Relaxed structures: R-3m Ti5Al2C3(0001) on 4H SiC(0001)B

4 cells of Ti5Al2C3(0001) on 4 of SiC(0001)B, with [11-20] along [11-20]; the film is strained by +0.4% and +0.4% in the plane and −0.2% along its normal. The learned potential PET-MAD placed the film on the substrate, for up to three pairs of terminations. DFT then relaxed up to 6 Å on each side of the interface, with the rest of the substrate held and the rest of the film rigid, and the same atoms of each slab alone.

The interface (8 Al, 52 C, 40 Si and 20 Ti atoms), relaxed in r2SCAN+rVV10:
120
Lattice="6.1479 0 0 3.074 5.3243 0 0 0 53.76" pbc="T T F"
C 7.685 4.431 6.966
Si 4.61 0.685 8.077
Si 2.901 3.646 8.077
Si 6.318 3.648 8.08
C 4.608 2.66 8.435
Si 1.534 0.886 8.654
C 0.013 0.008 8.915
C 3.054 0.009 8.916
C 1.534 2.643 8.917
Si 4.61 2.663 10.603
Si 7.682 2.668 10.79
Si 6.152 5.321 10.79
Si 9.212 5.32 10.79
C 3.091 1.785 11.341
C 6.128 1.784 11.34
C 4.608 4.417 11.341
C 7.682 4.436 11.378
Si 3.074 1.775 13.252
Si 6.148 1.775 13.252
Si 4.611 4.437 13.252
Si 7.685 4.437 13.252
C 0 0 13.883
C 3.074 0 13.883
C 1.537 2.662 13.883
C 4.611 2.662 13.883
Si 0 0 15.769
Si 3.074 0 15.769
Si 1.537 2.662 15.769
Si 4.611 2.662 15.769
C 1.537 0.887 16.392
C 4.611 0.887 16.392
C 3.074 3.549 16.392
C 6.148 3.549 16.392
Si 1.537 0.887 18.284
Si 4.611 0.887 18.284
Si 3.074 3.549 18.284
Si 6.148 3.549 18.284
C 0 0 18.914
C 3.074 0 18.914
C 1.537 2.662 18.914
C 4.611 2.662 18.914
Si 0 0 20.8
Si 3.074 0 20.8
Si 1.537 2.662 20.8
Si 4.611 2.662 20.8
C 3.074 1.775 21.423
C 6.148 1.775 21.423
C 4.611 4.437 21.423
C 7.685 4.437 21.423
Si 3.074 1.775 23.315
Si 6.148 1.775 23.315
Si 4.611 4.437 23.315
Si 7.685 4.437 23.315
C 0 0 23.946
C 3.074 0 23.946
C 1.537 2.662 23.946
C 4.611 2.662 23.946
Si 0 0 25.831
Si 3.074 0 25.831
Si 1.537 2.662 25.831
Si 4.611 2.662 25.831
C 1.537 0.888 26.473
C 4.611 0.886 26.452
C 3.072 3.55 26.452
C 6.149 3.55 26.452
Si 4.61 0.88 28.338
Si 3.068 3.551 28.338
Si 6.153 3.552 28.339
Si 1.538 0.887 28.381
C 4.61 2.661 28.945
C 7.684 2.678 28.986
C 6.162 5.315 28.986
C 9.207 5.316 28.982
Si 4.608 2.66 30.802
Si 7.683 2.713 30.887
Si 6.191 5.297 30.887
Si 9.186 5.303 30.878
C 3.075 1.775 31.473
C 6.14 1.774 31.472
C 4.607 4.43 31.472
Ti 1.54 0.889 33.044
Ti 4.615 0.917 32.973
Ti 3.101 3.538 32.973
Ti 6.131 3.539 32.966
C 4.612 2.662 34.103
C 7.687 2.667 34.11
C 6.154 5.323 34.11
C 9.219 5.322 34.108
Ti 7.686 4.438 35.343
Ti 3.076 1.776 35.365
Ti 6.148 1.776 35.364
Ti 4.613 4.436 35.364
C 1.539 0.888 36.659
C 4.614 0.888 36.666
C 3.077 3.551 36.666
C 6.15 3.55 36.664
Ti 0.002 0.001 37.732
Ti 3.076 0.001 37.732
Ti 1.539 2.663 37.732
Ti 4.613 2.663 37.732
Al 3.076 1.775 40.014
Al 6.15 1.775 40.014
Al 4.613 4.438 40.014
Al 7.687 4.438 40.014
Ti 0.003 0 42.26
Ti 3.077 0 42.26
Ti 1.54 2.662 42.26
Ti 4.614 2.662 42.26
C 1.54 0.887 43.4
C 4.614 0.887 43.4
C 3.077 3.549 43.4
C 6.151 3.549 43.4
Ti 3.077 1.775 44.557
Ti 6.151 1.775 44.557
Ti 4.614 4.437 44.557
Ti 7.688 4.437 44.557
Al 1.545 2.661 46.782
Al 4.619 2.661 46.782
Al 3.082 5.323 46.782
Al 6.155 5.323 46.782

The slab of 4H SiC(0001)B alone (40 C and 40 Si atoms), relaxed in r2SCAN+rVV10:
80
Lattice="6.1479 0 0 3.074 5.3243 0 0 0 38.4" pbc="T T F"
C 7.685 4.431 7
Si 4.61 0.685 8.111
Si 2.901 3.646 8.111
Si 6.318 3.648 8.114
C 4.608 2.66 8.469
Si 1.534 0.886 8.688
C 0.013 0.008 8.949
C 3.054 0.009 8.95
C 1.534 2.643 8.951
Si 4.61 2.663 10.637
Si 7.682 2.668 10.823
Si 6.152 5.321 10.824
Si 9.212 5.32 10.824
C 3.091 1.785 11.375
C 6.128 1.784 11.374
C 4.608 4.417 11.374
C 7.682 4.436 11.412
Si 3.074 1.775 13.286
Si 6.148 1.775 13.286
Si 4.611 4.437 13.286
Si 7.685 4.437 13.286
C 0 0 13.917
C 3.074 0 13.917
C 1.537 2.662 13.917
C 4.611 2.662 13.917
Si 0 0 15.802
Si 3.074 0 15.802
Si 1.537 2.662 15.802
Si 4.611 2.662 15.802
C 1.537 0.887 16.426
C 4.611 0.887 16.426
C 3.074 3.549 16.426
C 6.148 3.549 16.426
Si 1.537 0.887 18.317
Si 4.611 0.887 18.317
Si 3.074 3.549 18.317
Si 6.148 3.549 18.317
C 0 0 18.948
C 3.074 0 18.948
C 1.537 2.662 18.948
C 4.611 2.662 18.948
Si 0 0 20.834
Si 3.074 0 20.834
Si 1.537 2.662 20.834
Si 4.611 2.662 20.834
C 3.074 1.775 21.457
C 6.148 1.775 21.457
C 4.611 4.437 21.457
C 7.685 4.437 21.457
Si 3.074 1.775 23.349
Si 6.148 1.775 23.349
Si 4.611 4.437 23.349
Si 7.685 4.437 23.349
C 0 0 23.98
C 3.074 0 23.98
C 1.537 2.662 23.98
C 4.611 2.662 23.98
Si 0 0 25.865
Si 3.074 0 25.865
Si 1.537 2.662 25.865
Si 4.611 2.662 25.865
C 1.537 0.887 26.496
C 4.611 0.883 26.477
C 3.07 3.552 26.477
C 6.152 3.552 26.477
Si 1.537 0.887 28.401
Si 4.611 0.899 28.378
Si 3.084 3.544 28.378
Si 6.138 3.543 28.378
C 4.611 2.662 28.958
C 7.685 2.689 29.013
C 6.172 5.31 29.013
C 9.198 5.31 29.013
Si 0.221 0.129 30.906
Si 2.853 0.129 30.906
Si 1.537 2.406 30.905
Si 4.611 2.662 30.876
C 3.116 1.8 31.441
C 6.105 1.8 31.441
C 4.611 4.388 31.439

The strained slab of R-3m Ti5Al2C3(0001) alone (8 Al, 12 C and 20 Ti atoms), relaxed in r2SCAN+rVV10:
40
Lattice="6.1479 0 0 3.074 5.3243 0 0 0 26.88" pbc="T T F"
Ti 1.535 0.885 6.576
Ti 4.609 0.885 6.576
Ti 3.072 3.547 6.576
Ti 6.146 3.547 6.576
C 4.608 2.659 7.591
C 7.682 2.659 7.591
C 6.145 5.321 7.591
C 9.219 5.321 7.591
Ti 3.071 1.772 8.918
Ti 6.145 1.772 8.918
Ti 4.608 4.434 8.918
Ti 7.682 4.434 8.918
C 1.535 0.885 10.195
C 4.609 0.885 10.195
C 3.072 3.547 10.195
C 6.146 3.547 10.195
Ti 4.609 2.66 11.264
Ti 7.683 2.66 11.264
Ti 6.146 5.322 11.264
Ti 9.22 5.322 11.264
Al 3.072 1.772 13.546
Al 6.146 1.772 13.546
Al 4.609 4.434 13.546
Al 7.683 4.434 13.546
Ti 1.536 2.659 15.792
Ti 4.61 2.659 15.792
Ti 3.073 5.321 15.792
Ti 6.146 5.321 15.792
C 1.536 0.884 16.932
C 4.61 0.884 16.932
C 3.073 3.546 16.932
C 6.147 3.546 16.932
Ti 3.073 1.772 18.089
Ti 6.147 1.772 18.089
Ti 4.61 4.434 18.089
Ti 7.684 4.434 18.089
Al 1.54 2.658 20.314
Al 4.614 2.658 20.314
Al 3.078 5.32 20.314
Al 6.152 5.32 20.314
